Relaxed point defects in Sm2Pt2O7 (Fd-3m)

Each is one defect in a periodic cell, named by the atoms that it adds and removes. Nearby atoms may have rearranged, and its site needn't be the most stable one. Unless it was free, the lattice is the bulk crystal's, which may come from another functional.

O in place of one Sm atom (O57Pt16Sm15, charge -1, atomic moments summing to 1.8 μB), loosely relaxed in r2SCAN:
88
Lattice="0 10.3303 0 -10.3303 0 0 0 0 10.3303" pbc="T T T"
Pt -5.172 0.004 0.002
Pt -2.603 2.603 -0.001
Pt -10.328 5.157 0
Pt -7.727 7.727 -0.001
Sm -2.48 7.85 0.053
O -10.073 0.251 0.248
O -1.314 3.895 0.887
O -6.435 9.016 0.887
O -9.283 1.046 1.045
O -6.13 1.284 1.282
O -3.905 3.486 1.29
O -9.046 4.201 1.282
O -6.844 6.425 1.29
O -0.878 6.427 1.319
O -3.867 6.463 1.282
O -3.902 9.451 1.319
O -1.807 1.41 1.406
O -8.92 8.523 1.407
O -6.486 3.844 1.665
O -1.341 8.989 1.795
Sm -0.091 2.54 2.538
Sm -7.789 10.239 2.539
Pt -2.601 0.001 2.602
Pt -5.2 2.572 2.57
Pt -7.757 5.129 2.57
Sm -2.596 5.171 2.575
Sm -5.159 7.734 2.576
Pt 0.001 7.729 2.602
O -3.906 1.291 3.478
O -9.038 6.424 3.478
O -6.486 1.662 3.842
O -8.668 3.844 3.842
O -1.282 3.848 3.847
O -6.482 9.048 3.847
O -1.314 0.886 3.894
O -4.289 3.864 3.861
O -6.466 6.042 3.861
O -1.306 6.842 3.883
O -9.444 9.017 3.893
O -3.488 9.024 3.883
O -9.046 1.284 4.195
O -3.872 6.457 4.286
Pt -7.758 2.572 5.128
Pt -10.328 0.002 5.155
Sm -2.596 2.579 5.168
Pt -5.17 5.16 5.158
Sm -0.012 5.176 5.173
Sm -7.752 7.734 5.168
Pt -2.571 7.759 5.186
Sm -5.154 10.318 5.174
O -6.467 3.863 6.044
O -1.275 9.056 6.075
O -6.845 1.292 6.423
O -0.88 1.319 6.425
O -9.038 3.485 6.423
O -9.011 9.45 6.425
O -3.867 1.285 6.459
O -3.872 4.292 6.456
O -9.046 6.462 6.459
O -6.039 6.458 6.456
O -1.669 6.476 6.473
O -3.854 8.661 6.473
O -1.305 3.885 6.846
O -6.444 9.025 6.846
Pt -7.728 0 7.726
Sm -5.159 2.577 7.732
Pt 0 2.602 7.726
Sm -7.752 5.171 7.732
Sm -2.482 0.052 7.846
Pt -2.571 5.189 7.757
Sm -10.279 7.848 7.846
Pt -5.14 7.758 7.756
O -8.926 1.403 8.52
O -3.854 6.476 8.655
O -6.435 0.884 9.015
O -1.347 1.794 8.983
O -6.483 3.847 9.047
O -9.445 3.894 9.014
O -3.487 3.885 9.022
O -6.445 6.843 9.022
O -8.535 8.982 8.982
O -1.294 9.036 9.035
O -1.275 6.072 9.054
O -4.259 9.056 9.054
O -3.903 1.32 9.444
O -9.01 6.427 9.444
Sm -7.791 2.539 10.234
Sm -5.153 5.176 10.315

O in place of one Sm atom (O57Pt16Sm15, charge -2, atomic moments summing to 0.9 μB), loosely relaxed in r2SCAN:
88
Lattice="0 10.3303 0 -10.3303 0 0 0 0 10.3303" pbc="T T T"
Sm -2.504 7.826 0.02
O -1.342 3.89 0.859
O -6.439 8.988 0.86
O -9.25 1.073 1.08
O -6.052 1.243 1.241
O -9.088 4.279 1.242
O -3.907 3.462 1.28
O -6.869 6.424 1.281
O -3.886 6.446 1.257
O -0.904 6.415 1.294
O -3.916 9.425 1.294
O -1.843 1.373 1.372
O -8.953 8.486 1.376
O -6.449 3.881 1.653
O -1.427 8.902 1.812
O -8.372 1.961 1.948
Sm -0.116 2.5 2.497
Sm -7.825 10.217 2.501
Pt -5.208 2.551 2.551
Pt -7.778 5.121 2.551
Sm -2.614 5.151 2.558
Sm -5.181 7.717 2.561
Pt -0.022 7.706 2.582
Pt -2.624 10.308 2.581
O -3.906 1.278 3.452
O -9.053 6.423 3.452
O -4.31 3.848 3.848
O -1.321 3.847 3.846
O -6.482 6.019 3.848
O -6.481 9.01 3.848
O -1.342 0.856 3.888
O -6.45 1.641 3.879
O -8.69 3.877 3.876
O -1.323 6.824 3.869
O -9.473 8.988 3.889
O -3.505 9.008 3.869
O -9.086 1.244 4.273
O -3.894 6.435 4.254
Pt -7.777 2.553 5.119
Pt -5.19 5.14 5.139
Sm -0.022 5.146 5.145
Sm -7.767 7.719 5.149
Sm -5.181 10.306 5.147
Sm -2.613 2.56 5.15
Pt -2.6 7.73 5.168
Pt -0.028 10.303 5.159
O -6.48 3.85 6.025
O -1.314 9.015 6.068
O -6.871 1.283 6.424
O -3.885 1.26 6.441
O -0.905 1.297 6.409
O -9.048 3.461 6.422
O -3.894 4.26 6.434
O -9.069 6.445 6.439
O -6.07 6.436 6.435
O -1.694 6.445 6.442
O -3.885 8.635 6.442
O -9.033 9.425 6.409
O -1.319 3.873 6.828
O -6.457 9.012 6.829
Sm -5.175 2.563 7.716
Pt -0.022 2.583 7.701
Sm -7.768 5.155 7.718
Pt -2.601 5.171 7.727
Pt -5.159 7.729 7.727
Pt -7.748 10.307 7.702
Sm -2.505 0.019 7.824
Sm -10.313 7.824 7.823
O -8.967 1.363 8.478
O -3.888 6.443 8.623
O -1.437 1.81 8.889
O -8.52 8.89 8.886
O -6.44 0.855 8.985
O -6.485 3.845 9.01
O -9.474 3.889 8.986
O -3.508 3.875 9.007
O -1.314 6.065 9.013
O -6.456 6.822 9.008
O -4.265 9.016 9.014
O -1.297 9.033 9.034
O -3.917 1.297 9.418
O -9.033 6.413 9.42
Sm -7.835 2.494 10.201
Pt -2.625 2.583 10.306
Sm -5.184 5.146 10.308
Pt -0.028 5.163 10.301
Pt -7.746 7.707 10.306
Pt -5.166 10.303 10.302

O in place of one Pt atom (O57Pt15Sm16, charge -2), loosely relaxed in r2SCAN:
88
Lattice="0 10.3303 0 -10.3303 0 0 0 0 10.3303" pbc="T T T"
Sm -0.021 0 -0.001
Sm -7.759 2.606 0.002
Pt -0.002 5.152 0.001
Sm -2.597 7.745 0.018
Pt -7.774 7.751 0.004
O -1.312 3.852 0.872
O -6.46 9.015 0.907
O -3.932 3.442 1.179
O -6.888 6.411 1.213
O -9.051 1.276 1.27
O -6.148 1.27 1.268
O -1.73 1.292 1.292
O -9.055 4.213 1.283
O -3.882 6.444 1.336
O -0.899 6.436 1.299
O -9.062 8.642 1.302
O -3.902 9.423 1.284
O -6.437 3.891 1.693
O -1.293 9.033 1.666
Pt -5.15 2.544 2.543
Sm -7.763 0.01 2.606
Sm -10.295 2.587 2.581
Sm -2.639 5.037 2.558
Pt -7.762 5.193 2.566
Sm -5.284 7.678 2.574
Pt -0.023 7.736 2.584
Pt -2.606 10.283 2.566
O -3.933 1.179 3.436
O -9.101 6.424 3.458
O -4.092 3.725 3.726
O -6.529 6.203 3.753
O -3.49 8.929 3.843
O -1.312 0.867 3.85
O -6.436 1.69 3.89
O -8.63 3.898 3.894
O -1.25 3.858 3.857
O -1.314 6.837 3.874
O -9.455 9.027 3.87
O -6.46 9.068 3.882
O -9.056 1.287 4.21
O -3.684 6.243 4.519
Sm -2.635 2.554 5.032
Pt -0.002 0.006 5.149
Pt -7.762 2.571 5.187
Sm -0.009 5.161 5.16
Sm -7.669 7.637 5.152
Pt -2.546 7.744 5.21
Sm -5.158 10.303 5.166
O -4.44 5.593 5.602
O -1.308 9.098 6.064
O -6.532 3.765 6.191
O -3.697 4.499 6.27
O -6.885 1.222 6.41
O -3.881 1.337 6.44
O -0.898 1.301 6.436
O -9.101 3.465 6.42
O -9.084 6.449 6.444
O -1.617 6.513 6.513
O -3.882 8.653 6.475
O -9.054 9.443 6.459
O -6.26 6.609 6.604
O -1.31 3.877 6.843
O -6.435 9.112 6.889
Sm -7.669 5.159 7.637
Pt -7.772 0.01 7.747
Sm -2.598 0.024 7.745
Sm -5.278 2.592 7.663
Pt -0.021 2.588 7.734
Pt -2.544 5.207 7.748
Sm -10.287 7.767 7.759
Pt -5.216 7.793 7.792
O -9.062 1.304 8.635
O -3.884 6.473 8.649
O -3.486 3.846 8.936
O -6.456 0.908 9.009
O -1.291 1.664 9.033
O -9.452 3.874 9.024
O -1.308 9.035 9.032
O -6.457 3.884 9.063
O -1.305 6.071 9.092
O -6.439 6.886 9.107
O -8.665 9.076 9.071
O -4.22 9.067 9.064
O -3.902 1.289 9.416
O -9.055 6.463 9.434
Pt -5.179 0.004 10.329
Pt -2.604 2.568 10.283
Sm -5.16 5.166 10.305

O in place of one Pt atom (O57Pt15Sm16, charge -4), loosely relaxed in r2SCAN:
88
Lattice="0 10.3303 0 -10.3303 0 0 0 0 10.3303" pbc="T T T"
Sm -10.32 0.001 0.002
Pt -5.148 0.012 0.015
Pt -2.568 2.593 0.016
Sm -5.163 5.188 0.004
Sm -2.563 7.739 0.01
O -1.292 3.887 0.898
O -6.439 9.026 0.896
O -6.892 6.392 1.173
O -9.032 1.287 1.283
O -6.128 1.277 1.27
O -1.678 1.273 1.279
O -3.893 3.469 1.258
O -9.059 4.194 1.253
O -0.884 6.45 1.296
O -3.865 6.458 1.273
O -9.055 8.64 1.278
O -3.864 9.453 1.314
O -6.435 3.883 1.665
O -1.272 9.05 1.702
Pt -7.767 5.181 2.524
Pt -2.571 0.005 2.597
Pt -5.144 2.559 2.558
Sm -0.03 2.582 2.575
Pt -10.328 7.735 2.59
Sm -7.738 10.293 2.577
Sm -2.705 5.18 2.73
Sm -5.113 7.702 2.679
O -9.098 6.386 3.439
O -3.897 1.251 3.462
O -6.549 6.298 3.604
O -8.666 3.775 3.783
O -4.188 3.783 3.786
O -1.305 0.888 3.897
O -6.451 1.629 3.854
O -1.269 3.882 3.892
O -1.228 6.852 3.915
O -9.426 8.997 3.892
O -6.438 9.078 3.901
O -3.44 9.102 3.925
O -9.094 1.226 4.169
O -3.775 6.571 4.179
Pt -7.803 2.454 5.139
Sm -5.152 0.002 5.181
Sm -2.717 2.731 5.176
Sm -10.243 5.115 5.157
Sm -7.568 7.577 5.153
Pt -2.542 7.763 5.154
Pt -10.326 10.31 5.167
O -6.873 4.876 5.454
O -6.52 3.615 6.049
O -1.252 9.046 6.139
O -6.856 1.245 6.448
O -9.055 3.409 6.426
O -1.672 6.425 6.435
O -9.001 9.435 6.446
O -3.859 1.274 6.468
O -0.881 1.291 6.455
O -9.063 6.481 6.458
O -3.847 8.67 6.464
O -3.812 4.158 6.6
O -6.06 6.633 6.614
O -1.239 3.898 6.869
O -6.395 9.118 6.898
Sm -7.584 5.215 7.616
Pt -10.323 2.578 7.747
Sm -10.311 7.745 7.732
Sm -2.551 10.328 7.734
Pt -7.738 0.005 7.754
Sm -5.065 2.647 7.757
Pt -2.552 5.149 7.771
Pt -5.144 7.83 7.811
O -9.045 1.284 8.651
O -3.854 6.47 8.66
O -6.441 0.894 9.04
O -9.427 3.889 9.008
O -6.43 3.88 9.039
O -1.253 6.126 9.045
O -1.281 1.691 9.054
O -3.442 3.919 9.114
O -6.405 6.906 9.092
O -1.266 9.046 9.053
O -8.647 9.064 9.05
O -4.139 9.107 9.104
O -3.876 1.33 9.447
O -9.013 6.454 9.415
Sm -7.742 2.601 10.318
Pt -10.319 5.166 10.318
Pt -7.749 7.754 10.319

O in place of one Pt atom (O57Pt15Sm16, charge -1, atomic moments summing to 0.9 μB), loosely relaxed in r2SCAN:
88
Lattice="0 10.3303 0 -10.3303 0 0 0 0 10.3303" pbc="T T T"
Pt -5.187 0.002 -0.001
Sm -7.756 2.601 0.011
Pt 0.001 5.154 0.005
Pt -7.772 7.746 0.007
Sm -2.595 7.745 0.023
O -1.306 3.847 0.867
O -6.46 9.011 0.908
O -3.929 3.441 1.177
O -6.883 6.409 1.224
O -9.053 1.277 1.274
O -6.139 1.27 1.27
O -1.731 1.293 1.291
O -9.042 4.232 1.289
O -3.881 6.443 1.34
O -0.9 6.436 1.296
O -9.057 8.636 1.302
O -3.904 9.419 1.28
O -6.432 3.893 1.719
O -1.291 9.03 1.669
Pt -5.141 2.545 2.543
Sm -7.758 0.014 2.601
Sm -10.299 2.585 2.583
Sm -2.629 5.032 2.553
Pt -7.75 5.194 2.584
Sm -5.268 7.686 2.581
Pt -0.021 7.732 2.578
Pt -2.607 10.282 2.56
O -3.93 1.178 3.433
O -9.1 6.426 3.463
O -4.107 3.732 3.732
O -1.308 0.864 3.846
O -6.53 6.197 3.785
O -3.487 8.924 3.841
O -6.432 1.714 3.891
O -8.603 3.909 3.905
O -1.242 3.862 3.862
O -1.322 6.84 3.869
O -9.457 9.026 3.869
O -6.46 9.067 3.884
O -9.042 1.292 4.229
O -3.703 6.237 4.521
Sm -2.629 2.554 5.031
Sm -7.719 7.676 5.127
Pt 0 0.008 5.152
Pt -7.751 2.588 5.191
Sm -0.014 5.167 5.164
Pt -2.547 7.738 5.208
Sm -5.158 10.312 5.158
O -4.462 5.565 5.565
O -1.309 9.091 6.053
O -6.529 3.792 6.19
O -3.704 4.515 6.244
O -6.882 1.23 6.409
O -3.881 1.342 6.44
O -0.899 1.301 6.434
O -9.099 3.473 6.424
O -9.064 6.456 6.452
O -1.616 6.515 6.512
O -3.883 8.637 6.471
O -9.051 9.443 6.457
O -6.25 6.616 6.608
O -1.318 3.874 6.843
O -6.434 9.106 6.882
Pt -7.77 0.011 7.744
Sm -2.595 0.029 7.744
Sm -5.267 2.59 7.68
Pt -0.02 2.582 7.731
Sm -7.719 5.129 7.676
Pt -2.546 5.209 7.738
Sm -10.29 7.772 7.765
Pt -5.21 7.773 7.772
O -9.058 1.304 8.63
O -3.886 6.47 8.632
O -3.485 3.845 8.926
O -6.458 0.908 9.009
O -1.29 1.666 9.029
O -9.455 3.872 9.025
O -1.318 9.033 9.031
O -4.261 9.052 9.048
O -6.46 3.885 9.067
O -1.307 6.057 9.087
O -6.44 6.878 9.099
O -8.655 9.073 9.07
O -3.904 1.284 9.414
O -9.053 6.461 9.434
Pt -2.606 2.563 10.281
Sm -5.158 5.159 10.312
Sm -0.021 10.329 10.329

O in place of one Pt atom (O57Pt15Sm16, charge -3, atomic moments summing to 0.9 μB), loosely relaxed in r2SCAN:
88
Lattice="0 10.3303 0 -10.3303 0 0 0 0 10.3303" pbc="T T T"
Pt -5.143 0.006 0.006
Pt -2.561 2.588 0.005
Sm -5.135 5.165 0.013
Sm -2.559 7.731 0.014
Pt -7.731 7.77 0.014
Sm -10.312 10.329 0.002
O -1.279 3.87 0.899
O -6.416 9.024 0.904
O -9.041 4.213 1.226
O -9.019 1.281 1.29
O -6.113 1.265 1.263
O -1.677 1.254 1.263
O -3.869 3.464 1.263
O -6.859 6.443 1.252
O -3.859 6.444 1.281
O -0.885 6.436 1.31
O -9.046 8.647 1.286
O -3.87 9.434 1.323
O -6.426 3.865 1.647
O -1.267 9.028 1.716
Pt -5.124 2.548 2.546
Pt -7.762 5.142 2.508
Sm -0.047 2.553 2.56
Pt -10.313 7.723 2.6
Sm -7.735 10.276 2.578
Pt -2.566 10.325 2.594
Sm -2.693 5.173 2.746
Sm -5.078 7.693 2.685
O -3.882 1.248 3.46
O -9.042 6.393 3.452
O -8.658 3.72 3.707
O -6.481 6.066 3.672
O -6.437 1.636 3.838
O -4.197 3.774 3.799
O -1.285 0.878 3.887
O -1.242 3.881 3.898
O -1.217 6.839 3.918
O -9.415 8.981 3.905
O -6.441 9.016 3.898
O -3.442 9.097 3.922
O -9.039 1.193 4.218
O -3.791 6.558 4.197
Pt -7.783 2.494 5.088
Sm -5.157 0.001 5.174
Sm -2.688 2.715 5.178
Sm -10.198 5.111 5.164
Sm -7.556 7.566 5.208
Pt -2.54 7.756 5.15
Pt -10.314 10.298 5.176
O -7.394 5.03 5.493
O -6.589 3.919 5.77
O -1.267 9.055 6.135
O -0.873 1.291 6.45
O -9.04 3.394 6.417
O -1.677 6.414 6.425
O -8.986 9.438 6.449
O -3.872 1.275 6.454
O -6.83 1.353 6.468
O -9.094 6.528 6.493
O -3.857 8.646 6.454
O -3.811 4.159 6.575
O -6.061 6.572 6.64
O -1.227 3.895 6.86
O -6.391 9.11 6.882
Pt -7.719 0.021 7.744
Sm -2.565 0.006 7.734
Pt -10.316 2.573 7.739
Sm -5.061 2.666 7.737
Sm -0.029 7.776 7.725
Pt -2.547 5.142 7.763
Sm -7.68 5.327 7.797
Pt -5.132 7.808 7.808
O -9.035 1.282 8.645
O -3.855 6.456 8.651
O -6.424 0.899 9.033
O -1.276 1.692 9.043
O -9.425 3.895 9.003
O -6.446 3.892 9.001
O -1.261 6.123 9.047
O -8.615 9.058 9.035
O -3.439 3.916 9.111
O -6.387 6.906 9.128
O -4.145 9.097 9.088
O -1.284 9.067 9.071
O -3.888 1.344 9.431
O -9.031 6.486 9.449
Sm -7.728 2.572 10.308
Pt -10.329 5.166 10.322

Sm in place of one O atom (O55Pt16Sm17, charge +1), loosely relaxed in r2SCAN:
88
Lattice="0 10.3303 0 -10.3303 0 0 0 0 10.3303" pbc="T T T"
Pt -7.73 7.766 0.005
O -1.265 3.9 0.877
O -6.49 9.155 0.891
O -3.729 9.523 1.098
O -3.83 3.577 1.245
O -0.881 6.469 1.241
O -8.935 1.258 1.324
O -1.583 1.329 1.254
O -9.046 4.282 1.281
O -6.863 6.45 1.292
O -3.871 6.487 1.297
O -9.094 8.591 1.272
O -6.518 3.877 1.596
O -1.243 9.04 1.685
Sm -5.286 0.188 2.394
Pt -2.465 0.046 2.536
Sm -10.3 2.632 2.545
Pt -5.164 2.751 2.507
Pt -7.766 5.144 2.57
Sm -2.555 5.158 2.582
Pt -0.04 7.683 2.585
Sm -5.255 7.468 2.663
Sm -8.245 10.114 2.799
O -3.729 1.483 3.389
O -9.046 6.427 3.482
O -6.491 1.692 3.754
O -6.502 9.075 3.836
O -3.523 9.125 3.785
O -1.243 0.896 3.873
O -8.634 3.859 3.866
O -1.233 3.864 3.851
O -6.486 6 3.924
O -1.317 6.824 3.87
O -4.048 4.072 4.016
O -9.579 8.858 4.054
O -9.095 1.31 4.32
O -3.927 6.544 4.309
Pt -7.729 2.576 5.144
Pt -2.595 7.782 5.13
Sm -2.59 2.646 5.161
Sm -10.326 5.156 5.165
Pt -5.124 5.185 5.231
Sm -7.733 7.67 5.24
Pt -0.04 10.327 5.229
Sm -5.255 10.244 5.445
O -6.405 3.834 6.044
O -1.317 9.042 6.088
O -3.873 1.282 6.424
O -0.882 1.34 6.443
O -1.701 6.489 6.423
O -3.928 8.6 6.368
O -6.864 1.286 6.458
O -8.987 3.484 6.456
O -3.875 4.298 6.526
O -9.052 6.437 6.474
O -6.16 6.413 6.498
O -9.047 9.429 6.485
O -1.245 3.905 6.84
O -6.488 8.986 6.912
Pt -10.304 2.6 7.731
Sm -5.132 2.615 7.743
Pt -2.544 5.174 7.738
Pt -5.126 7.681 7.728
Pt -7.766 0.011 7.768
Sm -2.556 0.001 7.754
Sm -7.742 5.15 7.761
Sm -10.324 7.746 7.757
O -9.046 1.299 8.63
O -3.874 6.386 8.613
O -4.048 8.897 8.839
O -6.516 0.984 9.033
O -1.264 1.705 9.013
O -6.431 3.877 9.033
O -3.43 3.887 9.024
O -1.246 6.073 9.007
O -1.232 9.063 9.047
O -9.407 3.846 9.065
O -6.406 6.866 9.078
O -8.633 9.047 9.054
O -3.83 1.337 9.336
O -8.987 6.455 9.427
Pt -5.163 0.075 10.164
Sm -10.3 0.037 10.283
Sm -7.737 2.6 10.31
Pt -2.546 2.613 10.299
Pt -10.305 5.18 10.312
Sm -5.13 5.167 10.295
Sm -2.589 7.753 10.263

Sm in place of one O atom (O55Pt16Sm17, charge +3), loosely relaxed in r2SCAN:
88
Lattice="0 10.3303 0 -10.3303 0 0 0 0 10.3303" pbc="T T T"
Pt -7.726 7.78 0.019
O -1.259 3.901 0.857
O -6.437 9.189 0.923
O -3.67 9.591 1.069
O -1.564 1.345 1.235
O -3.829 3.593 1.206
O -0.887 6.473 1.246
O -8.935 1.269 1.313
O -9.044 4.282 1.261
O -6.874 6.438 1.293
O -3.888 6.5 1.305
O -9.074 8.599 1.292
O -6.487 3.874 1.612
O -1.216 9.045 1.687
Pt -5.123 2.723 2.45
Sm -5.173 0.037 2.549
Pt -2.416 0.063 2.518
Sm -2.524 5.175 2.542
Sm -10.295 2.629 2.552
Pt -7.784 5.124 2.569
Pt -0.029 7.689 2.589
Sm -5.296 7.356 2.725
Sm -8.193 10.14 2.769
O -3.666 1.517 3.317
O -9.065 6.401 3.472
O -6.436 1.661 3.72
O -1.276 3.868 3.844
O -3.504 9.127 3.787
O -1.215 0.894 3.865
O -8.641 3.838 3.857
O -4.229 3.967 3.885
O -1.324 6.836 3.865
O -6.472 9.032 3.882
O -6.559 5.958 3.975
O -9.547 8.878 4.033
O -9.072 1.287 4.311
O -3.88 6.45 4.302
Pt -7.725 2.562 5.129
Pt -2.597 7.769 5.142
Sm -2.57 2.606 5.154
Pt -5.158 5.139 5.204
Sm -0.011 5.147 5.165
Sm -7.786 7.667 5.242
Pt -0.029 10.323 5.222
Sm -5.296 10.181 5.56
O -6.442 3.842 6.044
O -1.323 9.047 6.075
O -3.887 1.274 6.409
O -0.887 1.336 6.437
O -8.99 3.465 6.428
O -3.837 4.282 6.448
O -1.693 6.492 6.418
O -6.873 1.287 6.473
O -9.071 6.429 6.483
O -6.08 6.408 6.503
O -3.879 8.607 6.464
O -9.065 9.439 6.511
O -1.262 3.902 6.834
O -6.563 8.934 6.955
Sm -2.525 0.04 7.736
Pt -10.308 2.608 7.718
Sm -5.127 2.651 7.71
Pt -2.55 5.19 7.721
Pt -7.784 0.014 7.788
Sm -7.749 5.156 7.753
Pt -5.16 7.708 7.775
Sm -0.012 7.747 7.765
O -9.044 1.321 8.63
O -3.837 6.463 8.629
O -4.231 9.028 8.947
O -6.487 0.967 9.039
O -1.26 1.724 9.011
O -9.419 3.878 9.033
O -6.43 3.881 9.028
O -3.43 3.905 9.006
O -1.263 6.077 9.011
O -1.277 9.069 9.045
O -6.443 6.865 9.07
O -8.642 9.055 9.075
O -3.83 1.374 9.319
O -8.99 6.483 9.444
Pt -5.124 0.131 10.194
Sm -10.295 0.031 10.282
Sm -7.787 2.635 10.276
Pt -2.535 2.629 10.283
Pt -10.307 5.193 10.304
Sm -5.128 5.2 10.258
Sm -2.57 7.758 10.306

Sm in place of one O atom (O55Pt16Sm17, charge +5), loosely relaxed in r2SCAN:
88
Lattice="0 10.3303 0 -10.3303 0 0 0 0 10.3303" pbc="T T T"
O -1.255 3.892 0.856
O -6.438 9.075 0.855
O -6.028 1.381 1.202
O -8.949 4.303 1.202
O -1.571 1.259 1.322
O -3.835 3.49 1.277
O -0.883 6.394 1.289
O -6.84 6.495 1.277
O -3.861 6.469 1.274
O -9.071 8.759 1.322
O -3.936 9.446 1.289
O -6.419 3.912 1.664
O -1.465 8.865 1.763
Sm -7.33 0.058 2.526
Sm -10.273 3 2.526
Pt -5.14 2.631 2.558
Pt -7.699 5.19 2.559
Sm -2.65 5.169 2.585
Pt -0.032 7.601 2.614
Sm -5.161 7.68 2.585
Pt -2.729 10.298 2.614
Sm -0.015 10.315 2.594
O -3.936 1.294 3.465
O -9.036 6.395 3.465
O -6.438 1.728 3.838
O -8.602 3.892 3.838
O -1.264 3.884 3.847
O -6.446 9.066 3.847
O -4.264 3.875 3.879
O -6.456 6.066 3.879
O -1.312 6.766 3.895
O -3.565 9.018 3.894
O -1.464 0.819 4.047
O -9.512 8.866 4.047
O -9.072 1.259 4.152
O -3.876 6.454 4.285
Pt -7.743 2.587 5.126
Sm -2.61 2.632 5.192
Pt -5.17 5.16 5.167
Sm -0.002 5.169 5.232
Sm -7.698 7.721 5.192
Pt -2.592 7.739 5.172
Sm -5.161 10.328 5.232
Pt -0.031 10.299 5.314
O -6.471 3.859 6.037
O -1.313 9.018 6.145
O -6.841 1.304 6.418
O -3.86 1.309 6.442
O -9.026 3.49 6.418
O -9.022 6.47 6.443
O -0.884 1.294 6.519
O -3.888 4.284 6.47
O -6.046 6.443 6.47
O -1.704 6.454 6.457
O -3.876 8.626 6.457
O -9.036 9.446 6.519
O -1.296 3.875 6.846
O -6.455 9.034 6.846
Pt -7.7 0.024 7.723
Pt -10.306 2.631 7.723
Sm -5.136 2.602 7.716
Sm -7.728 5.194 7.716
Sm -0.003 7.681 7.743
Sm -2.65 10.327 7.742
Pt -2.586 5.161 7.752
Pt -5.17 7.745 7.752
O -8.949 1.381 8.61
O -3.888 6.443 8.628
O -6.419 0.917 9.002
O -1.256 1.728 9.02
O -9.413 3.911 9.002
O -6.458 3.872 9.039
O -1.296 6.066 9.038
O -4.264 9.034 9.038
O -8.602 9.075 9.02
O -1.266 9.064 9.028
O -3.456 3.86 9.052
O -6.47 6.874 9.052
O -3.835 1.305 9.423
O -9.026 6.495 9.423
Sm -10.275 0.056 9.91
Sm -7.652 2.678 10.235
Pt -5.14 0.024 10.283
Pt -2.543 2.589 10.324
Pt -10.306 5.19 10.283
Sm -5.135 5.195 10.308
Sm -2.611 7.719 10.28
Pt -7.741 7.788 10.324

Sm in place of one O atom (O55Pt16Sm17, charge +4, atomic moments summing to 0.4 μB), loosely relaxed in r2SCAN:
88
Lattice="0 10.3303 0 -10.3303 0 0 0 0 10.3303" pbc="T T T"
Pt -2.551 2.582 0
Pt -7.748 7.779 0
O -1.261 3.895 0.851
O -6.435 9.07 0.851
O -5.997 1.401 1.182
O -8.93 4.333 1.182
O -1.624 1.248 1.334
O -3.835 3.493 1.279
O -0.886 6.396 1.288
O -6.837 6.495 1.279
O -3.862 6.468 1.283
O -9.082 8.707 1.334
O -3.934 9.444 1.289
O -6.411 3.919 1.668
O -1.466 8.865 1.781
Sm -7.341 0.111 2.473
Sm -10.22 2.989 2.473
Sm -10.313 0.017 2.566
Pt -5.134 2.634 2.561
Pt -7.696 5.196 2.561
Sm -2.637 5.162 2.592
Pt -0.036 7.601 2.619
Sm -5.168 7.693 2.592
Pt -2.73 10.294 2.619
O -3.935 1.294 3.469
O -9.036 6.395 3.469
O -6.435 1.732 3.843
O -8.598 3.895 3.843
O -1.256 3.86 3.837
O -6.471 9.075 3.838
O -4.264 3.874 3.885
O -6.456 6.067 3.885
O -1.32 6.76 3.902
O -3.57 9.011 3.902
O -1.466 0.802 4.049
O -9.528 8.865 4.049
O -9.082 1.248 4.207
O -3.879 6.451 4.286
Pt -7.748 2.583 5.133
Sm -2.598 2.618 5.18
Pt -5.17 5.161 5.169
Sm -0.012 5.162 5.22
Sm -7.712 7.733 5.18
Pt -2.598 7.733 5.178
Sm -5.168 10.319 5.22
Pt -0.037 10.294 5.313
O -6.47 3.86 6.037
O -1.32 9.01 6.151
O -6.838 1.302 6.417
O -3.862 1.299 6.444
O -9.028 3.492 6.417
O -9.031 6.468 6.443
O -0.887 1.293 6.518
O -3.883 4.281 6.465
O -6.05 6.447 6.465
O -1.706 6.451 6.461
O -3.879 8.625 6.461
O -9.037 9.443 6.518
O -1.303 3.874 6.847
O -6.457 9.027 6.847
Pt -7.697 0.021 7.716
Pt -10.309 2.634 7.716
Sm -5.14 2.606 7.719
Sm -7.725 5.191 7.719
Pt -2.589 5.16 7.753
Pt -5.17 7.742 7.753
Sm -0.011 7.692 7.75
Sm -2.639 10.319 7.75
O -8.931 1.4 8.579
O -3.883 6.447 8.632
O -6.411 0.913 8.993
O -1.261 1.732 9.018
O -9.417 3.919 8.993
O -6.458 3.872 9.039
O -1.303 6.066 9.039
O -4.265 9.027 9.039
O -8.598 9.069 9.018
O -3.456 3.859 9.052
O -6.471 6.874 9.052
O -1.256 9.074 9.053
O -3.835 1.302 9.419
O -9.028 6.495 9.42
Sm -10.221 0.109 9.924
Pt -5.133 0.022 10.28
Sm -7.68 2.65 10.261
Pt -10.309 5.196 10.279
Sm -5.139 5.192 10.305
Sm -2.598 7.732 10.296
